Relaxed structures: P6/mmm AlB2(10-11) on Pnma Ni2Si(001)

6 cells of AlB2(10-11) on 4 of Ni2Si(001), with [11-2-3] along [1-20]; the film is strained by +1.6% and −4.2% in the plane and +1.4% along its normal. The learned potential PET-MAD placed the film on the substrate, for up to three pairs of terminations. DFT then relaxed up to 6 Å on each side of the interface, with the rest of the substrate held and the rest of the film rigid, and the same atoms of each slab alone.

The interface (36 Al, 72 B, 64 Ni and 32 Si atoms), relaxed in r2SCAN+rVV10:
204
Lattice="7.396 4.9128 0 -7.396 4.9128 0 0 0 38.4" pbc="T T F"
Ni -6.473 4.707 6.617
Ni -2.775 4.707 6.617
Ni 0.923 4.707 6.617
Ni 4.621 4.707 6.617
Si -0.926 0.964 7.101
Si -4.623 5.877 7.101
Si -0.926 5.877 7.101
Si 2.772 5.877 7.101
Ni -4.625 3.278 7.48
Ni -0.927 3.278 7.48
Ni 2.771 3.278 7.48
Ni -0.927 8.191 7.48
Ni 0.923 1.688 8.274
Ni -2.775 6.601 8.274
Ni 0.923 6.601 8.274
Ni 4.621 6.601 8.274
Si -2.774 3.917 8.7
Si 0.924 3.917 8.7
Si 4.622 3.917 8.7
Si 0.924 8.83 8.7
Ni -4.625 5.171 9.389
Ni -0.927 5.171 9.389
Ni 2.771 5.171 9.389
Ni 6.469 5.171 9.389
Ni -0.926 2.707 9.941
Ni 2.772 2.707 9.941
Ni -0.926 7.62 9.941
Ni 2.772 7.62 9.941
Si 0.924 1.476 10.579
Si -2.774 6.389 10.579
Si 0.924 6.389 10.579
Si 4.622 6.389 10.579
Ni -2.775 4.104 10.973
Ni 0.923 4.104 10.973
Ni 4.621 4.104 10.973
Ni 0.923 9.017 10.973
Ni -0.924 0.84 11.806
Ni -4.622 5.753 11.806
Ni -0.925 5.753 11.806
Ni 2.773 5.753 11.806
Si -4.622 3.483 12.186
Si -0.925 3.483 12.186
Si 2.773 3.483 12.186
Si -0.924 8.396 12.186
Ni -2.773 2.246 12.833
Ni 0.924 2.246 12.833
Ni -2.773 7.159 12.833
Ni 0.925 7.159 12.833
Ni -6.471 4.702 13.441
Ni -2.774 4.702 13.441
Ni 0.924 4.702 13.441
Ni 4.622 4.702 13.441
Si -0.925 1.026 14.087
Si -4.622 5.939 14.087
Si -0.925 5.939 14.087
Si 2.773 5.939 14.087
Ni -4.628 3.288 14.479
Ni -0.922 3.301 14.459
Ni 2.775 3.33 14.46
Ni -0.918 8.216 14.496
Ni 0.921 1.628 15.283
Ni 0.94 6.534 15.32
Ni 4.612 6.508 15.324
Ni -2.77 6.579 15.256
Si -2.775 3.863 15.696
Si 0.95 3.883 15.715
Si 4.629 3.912 15.717
Si 0.905 8.794 15.741
Ni -4.616 5.117 16.25
Ni -0.91 5.121 16.264
Ni 6.468 5.135 16.348
Ni 2.776 5.161 16.434
Ni -0.952 2.694 16.924
Ni 2.857 2.681 16.89
Ni 2.666 7.61 17.03
Ni -0.884 7.568 17.083
Si -2.696 6.157 17.423
Si 0.899 1.516 17.529
Si 0.973 6.18 17.587
Si 4.525 6.438 17.636
Ni 1.001 3.94 18.041
Ni -2.755 3.974 18.016
Ni 4.592 4.199 18.015
Ni 0.892 9.168 18.031
Ni -4.571 5.766 18.632
Ni -1.065 0.958 18.837
Ni -0.834 5.532 18.762
Si 2.762 3.31 19.241
Si -4.653 3.591 19.237
Ni 2.781 5.611 19.199
Si -0.781 3.31 19.295
Si -0.942 8.498 19.265
Ni -2.677 7.092 19.449
Ni 0.889 7.245 19.651
Ni 1.001 1.864 19.854
Ni -2.838 2.415 19.966
Al 4.798 5.022 20.593
Al -1.667 5.179 20.901
Al -4.097 6.062 20.955
B -1.061 2.124 21.159
B 2.667 4.619 21.225
B -2.161 7.865 21.324
B -3.459 3.977 21.387
B 0.288 6.307 21.375
Al 2.544 6.885 21.429
B -6.026 5.556 21.517
Al 0.151 8.574 21.62
Al 1.308 2.936 21.82
B -2.565 2.633 21.997
B 3.709 3.454 21.968
B -0.146 0.951 22.053
B -5.019 4.313 22.067
B 1.24 5.099 22.058
B -1.145 6.796 22.186
B 3.101 2.614 23.406
B 4.254 6.687 23.407
B 1.799 8.334 23.439
Al -0.937 2.417 23.514
B 0.609 4.224 23.456
B 6.698 5.051 23.462
B -1.826 5.887 23.481
Al -3.246 4.08 23.607
Al 2.939 4.886 23.633
Al -2.067 8.139 23.648
Al -5.746 5.687 23.739
Al 0.454 6.469 23.705
B -0.927 4.603 24.132
B 5.172 5.418 24.116
B -3.384 6.27 24.123
B 2.749 7.107 24.134
B 0.283 8.734 24.146
B 1.58 3 24.154
B 0.953 2.093 25.486
B -1.526 3.72 25.489
B 4.626 4.553 25.507
B -3.986 5.385 25.494
B 2.174 6.197 25.487
B -0.294 7.833 25.496
Al 3.237 2.718 25.805
Al 0.756 4.339 25.784
Al 6.903 5.185 25.777
Al -1.699 5.982 25.787
Al 4.459 6.822 25.758
Al 1.99 8.452 25.801
B -0.595 2.475 26.171
B -3.06 4.113 26.171
B 3.103 4.931 26.171
B -5.525 5.75 26.171
B 0.638 6.569 26.171
B -1.827 8.207 26.171
B -1.234 1.638 27.539
B -3.7 3.276 27.539
B 2.464 4.094 27.539
B -6.165 4.913 27.539
B -0.002 5.732 27.539
B -2.467 7.37 27.539
Al 1.076 2.244 27.883
Al -1.389 3.882 27.883
Al 4.774 4.7 27.883
Al -3.854 5.519 27.883
Al 2.309 6.338 27.883
Al -0.157 7.976 27.883
B -0.3 0.388 28.228
B -2.765 2.026 28.228
B 3.398 2.845 28.228
B -5.23 3.663 28.228
B 0.933 4.482 28.228
B -1.532 6.12 28.228
B 2.787 1.96 29.583
B 0.321 3.597 29.583
B 6.485 4.416 29.583
B -2.144 5.235 29.583
B 4.019 6.054 29.583
B 1.554 7.691 29.583
Al -1.033 1.749 29.916
Al -3.499 3.387 29.916
Al 2.665 4.205 29.916
Al -5.964 5.024 29.916
Al 0.199 5.843 29.916
Al -2.266 7.481 29.916
B 1.25 2.339 30.241
B -1.216 3.976 30.241
B 4.948 4.795 30.241
B -3.681 5.614 30.241
B 2.482 6.433 30.241
B 0.017 8.07 30.241
B 0.647 1.465 31.632
B -1.818 3.102 31.632
B 4.345 3.921 31.632
B -4.284 4.74 31.632
B 1.88 5.559 31.632
B -0.586 7.196 31.632
Al 3.037 2.094 32.043
Al 0.572 3.731 32.043
Al 6.735 4.55 32.043
Al -1.893 5.369 32.043
Al 4.27 6.188 32.043
Al 1.805 7.825 32.043
B -0.916 1.795 32.168
B -3.382 3.433 32.168
B 2.782 4.252 32.168
B -5.847 5.07 32.168
B 0.316 5.889 32.168
B -2.149 7.527 32.168

The strained slab of P6/mmm AlB2(10-11) alone (36 Al and 72 B atoms), relaxed in r2SCAN+rVV10:
108
Lattice="7.396 4.9128 0 -7.396 4.9128 0 0 0 24" pbc="T T F"
B -0.73 2.366 6.627
Al 1.436 2.906 6.584
B -3.196 4.004 6.627
Al -1.029 4.544 6.584
B 2.968 4.823 6.627
Al 5.134 5.363 6.584
B -5.66 5.641 6.627
Al -3.495 6.181 6.584
B 0.502 6.46 6.627
Al 2.669 7 6.584
B -1.963 8.098 6.627
Al 0.203 8.638 6.584
B 0.183 1.064 7.209
B -2.283 2.702 7.209
B 3.881 3.521 7.209
B -4.748 4.339 7.209
B 1.415 5.158 7.209
B -1.05 6.796 7.209
B 3.267 2.612 8.576
B 0.802 4.249 8.576
B 6.965 5.068 8.576
B -1.663 5.887 8.576
B 4.5 6.706 8.576
B 2.035 8.343 8.576
Al -0.61 2.419 8.857
Al -3.076 4.056 8.857
Al 3.088 4.875 8.857
Al -5.541 5.694 8.857
Al 0.622 6.513 8.857
Al -1.843 8.15 8.857
B 1.735 3.006 9.275
B -0.73 4.643 9.275
B 5.433 5.462 9.275
B -3.195 6.281 9.275
B 2.968 7.1 9.275
B 0.502 8.738 9.275
B 1.143 2.119 10.639
B -1.322 3.757 10.639
B 4.841 4.576 10.639
B -3.788 5.395 10.639
B 2.376 6.213 10.639
B -0.09 7.851 10.639
Al -0.267 0.276 10.93
Al -2.732 1.913 10.93
Al 3.431 2.732 10.93
Al -5.197 3.551 10.93
Al 0.966 4.37 10.93
Al -1.499 6.007 10.93
B -0.393 2.494 11.316
B -2.858 4.132 11.316
B 3.305 4.951 11.316
B -5.324 5.769 11.316
B 0.84 6.588 11.316
B -1.625 8.226 11.316
B -1.032 1.657 12.684
B -3.498 3.295 12.684
B 2.665 4.114 12.684
B -5.963 4.932 12.684
B 0.2 5.751 12.684
B -2.265 7.389 12.684
Al 1.278 2.263 13.028
Al -1.187 3.901 13.028
Al 4.976 4.72 13.028
Al -3.653 5.538 13.028
Al 2.511 6.357 13.028
Al 0.045 7.995 13.028
B -0.098 0.407 13.372
B -2.563 2.045 13.372
B 3.6 2.864 13.372
B -5.029 3.683 13.372
B 1.135 4.501 13.372
B -1.331 6.139 13.372
B 0.523 3.616 14.728
B -1.942 5.254 14.728
B 4.221 6.073 14.728
B -4.407 6.892 14.728
B 1.756 7.71 14.728
B -0.71 9.348 14.728
Al -0.831 1.768 15.061
Al -3.297 3.406 15.061
Al 2.867 4.224 15.061
Al -5.762 5.043 15.061
Al 0.401 5.862 15.061
Al -2.064 7.5 15.061
B 1.451 2.358 15.385
B -1.014 3.995 15.385
B 5.149 4.814 15.385
B -3.479 5.633 15.385
B 2.684 6.452 15.385
B 0.219 8.089 15.385
B 0.849 1.484 16.776
B -1.616 3.121 16.776
B 4.547 3.94 16.776
B -4.082 4.759 16.776
B 2.082 5.578 16.776
B -0.384 7.215 16.776
Al 0.774 3.75 17.188
Al -1.692 5.388 17.188
Al 4.472 6.207 17.188
Al -4.157 7.026 17.188
Al 2.006 7.844 17.188
Al -0.459 9.482 17.188
B -0.715 1.814 17.313
B -3.18 3.452 17.313
B 2.983 4.271 17.313
B -5.645 5.089 17.313
B 0.518 5.908 17.313
B -1.947 7.546 17.313

The interface (36 Al, 72 B, 64 Ni and 32 Si atoms), relaxed in r2SCAN+rVV10:
204
Lattice="7.396 4.9128 0 -7.396 4.9128 0 0 0 38.4" pbc="T T F"
Ni 0.925 1.605 6.65
Ni -2.773 6.518 6.65
Ni 0.925 6.518 6.65
Ni 4.623 6.518 6.65
Si -2.773 3.96 6.859
Si 0.925 3.96 6.859
Si 4.623 3.96 6.859
Si 0.925 8.873 6.859
Ni -4.624 5.164 7.588
Ni -0.926 5.164 7.588
Ni 2.772 5.164 7.588
Ni 6.47 5.164 7.588
Ni -0.925 2.745 7.952
Ni 2.773 2.745 7.952
Ni -0.925 7.658 7.952
Ni 2.773 7.658 7.952
Si 0.926 1.534 8.818
Si -2.772 6.447 8.818
Si 0.926 6.447 8.818
Si 4.624 6.447 8.818
Ni -2.774 4.099 9.158
Ni 0.924 4.099 9.158
Ni 4.622 4.099 9.158
Ni 0.924 9.011 9.158
Ni -0.923 0.856 9.99
Ni -4.621 5.769 9.99
Ni -0.923 5.768 9.99
Ni 2.775 5.769 9.99
Si -4.621 3.45 10.321
Si -0.923 3.449 10.321
Si 2.775 3.45 10.321
Si -0.923 8.362 10.321
Ni -2.773 2.253 11.043
Ni 0.925 2.253 11.043
Ni -2.773 7.166 11.043
Ni 0.925 7.166 11.043
Ni -6.471 4.702 11.605
Ni -2.774 4.702 11.605
Ni 0.924 4.702 11.605
Ni 4.622 4.702 11.605
Si -0.925 1.026 12.252
Si -4.622 5.939 12.252
Si -0.925 5.939 12.252
Si 2.773 5.939 12.252
Ni -4.622 3.296 12.632
Ni -0.925 3.296 12.632
Ni 2.773 3.296 12.632
Ni -0.924 8.209 12.632
Ni 0.924 1.616 13.469
Ni -2.773 6.529 13.469
Ni 0.925 6.529 13.469
Ni 4.622 6.529 13.469
Si -2.773 3.886 13.849
Si 0.924 3.886 13.849
Si 4.622 3.886 13.849
Si 0.924 8.799 13.849
Ni -4.623 5.115 14.445
Ni -0.928 5.112 14.476
Ni 2.77 5.11 14.48
Ni 6.476 5.122 14.479
Ni 2.727 2.654 15.125
Ni -0.979 7.568 15.093
Ni 2.803 7.584 15.063
Ni -0.853 2.671 15.165
Si 0.926 1.308 15.723
Si -2.814 6.273 15.704
Si 0.902 6.38 15.726
Si 4.683 6.372 15.751
Ni 4.635 4.085 16.141
Ni -2.736 3.982 16.186
Ni 0.871 4.163 16.216
Ni 0.904 8.853 16.153
Ni -4.628 5.618 16.889
Ni -0.991 5.737 16.936
Ni 2.804 5.817 16.88
Ni -0.902 0.76 16.974
Si 2.764 3.55 17.268
Si -4.642 3.345 17.356
Si -0.897 8.266 17.404
Si -0.949 3.498 17.551
Ni 0.926 2.24 17.884
Ni 0.909 6.919 18.023
Ni -2.835 7.072 17.962
Ni -2.787 2.107 18.1
Ni -6.39 4.698 18.576
Ni 4.954 4.504 18.709
Ni -3.106 4.627 18.696
Si 2.895 5.611 19.147
Si -4.752 6.077 19.125
Si -0.83 1.108 19.229
Si -1.239 5.876 19.189
Ni 0.704 4.666 19.326
Ni 2.839 3.305 19.444
Ni 2.555 7.812 19.616
Ni -0.465 8.01 19.743
Ni -1.382 3.334 19.816
Al -2.68 7.688 20.685
B 6.072 4.625 21.01
Al -6.337 5.146 21.016
B -2.351 5.348 21.003
B 2.494 2.059 21.095
B 0.11 3.733 21.134
B 3.545 6.313 21.153
B 1.226 7.887 21.201
Al -3.631 3.607 21.4
Al 2.272 4.406 21.408
Al -0.057 6.029 21.387
Al -1.395 1.86 21.593
B 0.992 2.45 21.843
B -1.426 4.17 21.844
B 4.571 5.024 21.768
B -3.859 5.813 21.78
B -0.335 8.302 21.792
B 2.096 6.649 21.963
B 0.373 1.623 23.224
B 4.023 4.142 23.174
B -4.511 4.936 23.18
B -0.905 7.403 23.19
B -2.072 3.324 23.254
B 1.531 5.746 23.291
Al 2.695 2.26 23.392
Al 6.283 4.711 23.429
Al -2.243 5.593 23.445
Al 3.814 6.395 23.444
Al 0.212 3.889 23.465
Al 1.382 8.057 23.456
B -1.162 2.027 23.91
B -3.61 3.696 23.916
B 2.499 4.498 23.913
B -6.062 5.316 23.897
B 0.026 6.152 23.934
B -2.443 7.793 23.88
B 1.928 3.596 25.258
B -0.551 5.254 25.275
B 5.625 6.066 25.262
B -3.001 6.907 25.264
B 3.166 7.711 25.258
B 0.716 9.348 25.265
Al 0.54 1.764 25.565
Al -1.935 3.415 25.578
Al 4.207 4.237 25.565
Al -4.396 5.057 25.571
Al 1.736 5.869 25.59
Al -0.718 7.521 25.564
B 2.862 2.358 25.944
B 0.397 3.995 25.944
B 6.56 4.814 25.944
B -2.068 5.633 25.944
B 4.095 6.452 25.944
B 1.63 8.089 25.944
B 2.223 1.521 27.311
B -0.243 3.158 27.311
B 5.921 3.977 27.311
B -2.708 4.796 27.311
B 3.455 5.615 27.311
B 0.99 7.252 27.311
Al -1.63 1.308 27.655
Al -4.096 2.946 27.655
Al 2.068 3.764 27.655
Al -6.561 4.583 27.655
Al -0.398 5.402 27.655
Al -2.863 7.04 27.655
B 0.692 1.909 28
B -1.773 3.546 28
B 4.39 4.365 28
B -4.239 5.184 28
B 1.925 6.003 28
B -0.541 7.64 28
B 0.08 1.024 29.355
B -2.385 2.661 29.355
B 3.778 3.48 29.355
B -4.85 4.299 29.355
B 1.313 5.118 29.355
B -1.152 6.755 29.355
Al 2.424 1.632 29.688
Al -0.042 3.269 29.688
Al 6.122 4.088 29.688
Al -2.507 4.907 29.688
Al 3.656 5.726 29.688
Al 1.191 7.363 29.688
B -1.457 1.402 30.013
B -3.922 3.04 30.013
B 2.241 3.859 30.013
B -6.387 4.678 30.013
B -0.224 5.497 30.013
B -2.689 7.134 30.013
B 1.639 2.985 31.404
B -0.827 4.623 31.404
B 5.337 5.441 31.404
B -3.292 6.26 31.404
B 2.871 7.079 31.404
B 0.406 8.717 31.404
Al 0.331 1.157 31.815
Al -2.135 2.795 31.815
Al 4.029 3.614 31.815
Al -4.6 4.433 31.815
Al 1.563 5.252 31.815
Al -0.902 6.889 31.815
B 0.075 3.315 31.94
B -2.39 4.953 31.94
B 3.773 5.772 31.94
B -4.855 6.591 31.94
B 1.308 7.41 31.94
B -1.157 9.047 31.94

The interface (36 Al, 72 B, 64 Ni and 32 Si atoms), relaxed in r2SCAN+rVV10:
204
Lattice="7.396 4.9128 0 -7.396 4.9128 0 0 0 38.4" pbc="T T F"
Ni -4.622 5.027 6.572
Ni -0.924 5.027 6.572
Ni 2.774 5.027 6.572
Ni 6.472 5.027 6.572
Ni -0.925 2.608 7.03
Ni 2.772 2.608 7.03
Ni -0.926 7.521 7.03
Ni 2.772 7.521 7.03
Si 0.924 1.34 7.346
Si -2.774 6.253 7.346
Si 0.924 6.253 7.346
Si 4.622 6.253 7.346
Ni -2.774 4.005 7.89
Ni 0.924 4.005 7.89
Ni 4.622 4.005 7.89
Ni 0.924 8.918 7.89
Ni -0.925 0.775 8.825
Ni -4.623 5.688 8.825
Ni -0.925 5.688 8.825
Ni 2.773 5.688 8.825
Si -4.622 3.423 9.136
Si -0.923 3.423 9.136
Si 2.775 3.423 9.136
Si -0.923 8.336 9.136
Ni -2.773 2.183 9.788
Ni 0.925 2.183 9.788
Ni -2.773 7.096 9.788
Ni 0.925 7.096 9.788
Ni -6.473 4.636 10.376
Ni -2.775 4.636 10.376
Ni 0.923 4.636 10.376
Ni 4.621 4.636 10.376
Si -0.924 0.968 11.054
Si -4.622 5.88 11.054
Si -0.924 5.88 11.054
Si 2.774 5.88 11.054
Ni -4.623 3.257 11.417
Ni -0.925 3.257 11.417
Ni 2.773 3.257 11.417
Ni -0.925 8.17 11.417
Ni 0.924 1.616 12.248
Ni -2.773 6.529 12.248
Ni 0.925 6.529 12.248
Ni 4.622 6.529 12.248
Si -2.773 3.886 12.628
Si 0.924 3.886 12.628
Si 4.622 3.886 12.628
Si 0.924 8.799 12.628
Ni -4.622 5.123 13.274
Ni -0.925 5.123 13.274
Ni 2.773 5.123 13.274
Ni 6.471 5.123 13.274
Ni -0.924 2.667 13.882
Ni 2.773 2.667 13.882
Ni -0.924 7.58 13.882
Ni 2.773 7.58 13.882
Si 0.937 6.303 14.504
Si 4.623 6.317 14.523
Si 0.917 1.46 14.553
Si -2.781 6.372 14.555
Ni 0.945 4.026 14.942
Ni -2.775 4.077 14.88
Ni 0.91 9.014 14.892
Ni 4.614 4.044 14.967
Ni -0.912 5.737 15.696
Ni 2.775 5.672 15.732
Ni -0.937 0.853 15.776
Ni -4.629 5.808 15.782
Si -0.924 3.445 16.113
Si -4.616 3.504 16.078
Si 2.762 3.402 16.233
Si -0.941 8.393 16.152
Ni 0.934 7.151 16.705
Ni -2.812 2.192 16.787
Ni 0.927 2.224 16.852
Ni -2.781 7.143 16.857
Ni -6.436 4.696 17.319
Ni -2.698 4.703 17.258
Ni 0.913 4.687 17.413
Ni 4.393 4.64 17.551
Si -0.882 5.981 17.92
Si 2.671 6.053 17.948
Si -0.982 0.765 18.083
Si -4.522 5.934 18.111
Ni -0.922 2.949 18.379
Ni -4.584 3.374 18.38
Ni -1.038 8.237 18.44
Ni 0.836 6.514 19.243
Si -2.629 4.003 19.347
Ni 0.978 1.293 19.434
Ni -2.484 6.25 19.41
Ni 4.373 6.614 19.373
Si 0.932 8.789 19.42
Si 0.828 3.853 19.477
Ni 2.931 2.869 19.596
Si 4.658 4.393 19.809
Al -1.209 1.7 20.821
Al -4.309 3.2 20.993
Al -0.617 5.811 21.027
B 2.225 1.79 21.224
B -2.764 5.008 21.176
B 3.575 5.96 21.247
B 0.896 7.537 21.171
B -0.129 3.582 21.357
B 5.952 4.37 21.395
Al -2.9 7.336 21.513
Al 2.217 4.105 21.561
Al -6.602 4.956 21.642
B 1.977 6.327 21.822
B -1.69 3.869 21.933
B -4.271 5.416 21.932
B 0.752 2.28 22.003
B -0.559 7.952 21.996
B 4.446 4.76 22.086
B -2.294 3.033 23.348
B 3.797 3.804 23.347
B 1.39 5.5 23.307
B 0.143 1.401 23.384
B -4.824 4.606 23.354
B -1.131 7.068 23.355
Al -2.548 5.236 23.518
Al 3.708 6.17 23.55
Al 1.165 7.7 23.538
Al 2.416 1.957 23.586
Al -0.04 3.665 23.612
Al 6.098 4.473 23.603
B -3.851 3.399 24.042
B 2.283 4.222 24.029
B -6.335 5.026 24.048
B -0.156 5.859 24.037
B -2.657 7.453 24.03
B -1.386 1.783 24.065
B 1.702 3.335 25.4
B -0.74 4.971 25.408
B 5.405 5.788 25.41
B -3.238 6.582 25.392
B 2.954 7.423 25.408
B 0.464 9.045 25.388
Al 0.293 1.488 25.711
Al -2.159 3.134 25.701
Al 3.982 3.939 25.696
Al -4.633 4.752 25.698
Al 1.544 5.591 25.699
Al -0.941 7.21 25.689
B 2.638 2.065 26.078
B 0.173 3.702 26.078
B 6.336 4.521 26.078
B -2.293 5.34 26.078
B 3.871 6.159 26.078
B 1.405 7.796 26.078
B -0.467 2.865 27.446
B -2.932 4.503 27.446
B 3.231 5.322 27.446
B -5.398 6.14 27.446
B 0.766 6.959 27.446
B -1.7 8.597 27.446
Al 1.843 3.471 27.79
Al -0.622 5.109 27.79
Al 5.541 5.928 27.79
Al -3.087 6.746 27.79
Al 3.076 7.565 27.79
Al 0.611 9.203 27.79
B 0.468 1.615 28.134
B -1.998 3.253 28.134
B 4.165 4.072 28.134
B -4.463 4.891 28.134
B 1.7 5.71 28.134
B -0.765 7.347 28.134
B -0.144 0.731 29.489
B -2.609 2.368 29.489
B 3.554 3.187 29.489
B -5.075 4.006 29.489
B 1.089 4.824 29.489
B -1.377 6.462 29.489
Al -0.266 2.976 29.823
Al -2.731 4.614 29.823
Al 3.432 5.433 29.823
Al -5.197 6.251 29.823
Al 0.967 7.07 29.823
Al -1.499 8.708 29.823
B 2.017 3.566 30.147
B -0.448 5.203 30.147
B 5.715 6.022 30.147
B -2.914 6.841 30.147
B 3.25 7.66 30.147
B 0.784 9.297 30.147
B 1.414 2.692 31.538
B -1.051 4.33 31.538
B 5.112 5.148 31.538
B -3.516 5.967 31.538
B 2.647 6.786 31.538
B 0.182 8.424 31.538
Al 0.107 0.864 31.949
Al -2.359 2.502 31.949
Al 3.804 3.321 31.949
Al -4.824 4.14 31.949
Al 1.339 4.958 31.949
Al -1.126 6.596 31.949
B -0.149 3.022 32.075
B -2.615 4.66 32.075
B 3.549 5.479 32.075
B -5.08 6.298 32.075
B 1.083 7.116 32.075
B -1.382 8.754 32.075
